Relaxed crystal structures

Mo2CCl2 (P-3m1), relaxed in vdW-DF-cx:
{"group": "P-3m1", "cell": {"a": 3.335, "c": 8.447}, "sites": [["C", "1a", 0, 0, 0], ["Mo", "2d", "1/3", "2/3", 0.1099], ["Cl", "2d", "2/3", "1/3", 0.3172]]}

Mo2CF2 (P-3m1), relaxed in vdW-DF-cx:
{"group": "P-3m1", "cell": {"a": 3.254, "c": 6.692}, "sites": [["C", "1a", 0, 0, 0], ["Mo", "2d", "1/3", "2/3", 0.1407], ["F", "2d", "2/3", "1/3", 0.334]]}

MoRuGe (F-43m), relaxed in vdW-DF-cx:
{"group": "F-43m", "cell": {"a": 5.831}, "sites": [["Mo", "4a", 0, 0, 0], ["Ge", "4b", 0.5, 0.5, 0.5], ["Ru", "4c", 0.25, 0.25, 0.25]]}

MoIrGa (F-43m), relaxed in vdW-DF-cx:
{"group": "F-43m", "cell": {"a": 5.882}, "sites": [["Mo", "4a", 0, 0, 0], ["Ga", "4b", 0.5, 0.5, 0.5], ["Ir", "4c", 0.25, 0.25, 0.25]]}

MoTeSe (P-6m2), relaxed in vdW-DF-cx:
{"group": "P-6m2", "cell": {"a": 3.391, "c": 13.409}, "sites": [["Mo", "1c", "1/3", "2/3", 0], ["Se", "2i", "2/3", "1/3", 0.1223], ["Mo", "1f", "2/3", "1/3", 0.5], ["Te", "2h", "1/3", "2/3", 0.3612]]}

MoS2 (C2/m), relaxed in vdW-DF-cx:
{"group": "C2/m", "cell": {"a": 12.612, "b": 3.188, "c": 5.704, "beta": 114.2}, "sites": [["Mo", "4i", 0.2428, 0, 0.7948], ["S", "4i", 0.399, 0, 0.2148], ["S", "4i", 0.3633, 0.5, 0.6829]]}

MoNCl (C2/m), relaxed in vdW-DF-cx:
{"group": "C2/m", "cell": {"a": 11.947, "b": 3.217, "c": 5.653, "beta": 115.13}, "sites": [["Mo", "4i", 0.2329, 0, 0.805], ["N", "4i", 0.3569, 0, 0.192], ["Cl", "4i", 0.3785, 0.5, 0.6928]]}

Mo2CClF (P3m1), relaxed in vdW-DF-cx:
{"group": "P3m1", "cell": {"a": 3.294, "c": 7.642}, "sites": [["C", "1a", 0, 0, 0], ["Mo", "1b", "1/3", "2/3", 0.1163], ["Mo", "1c", "2/3", "1/3", 0.8712], ["F", "1c", "2/3", "1/3", 0.2859], ["Cl", "1b", "1/3", "2/3", 0.6425]]}
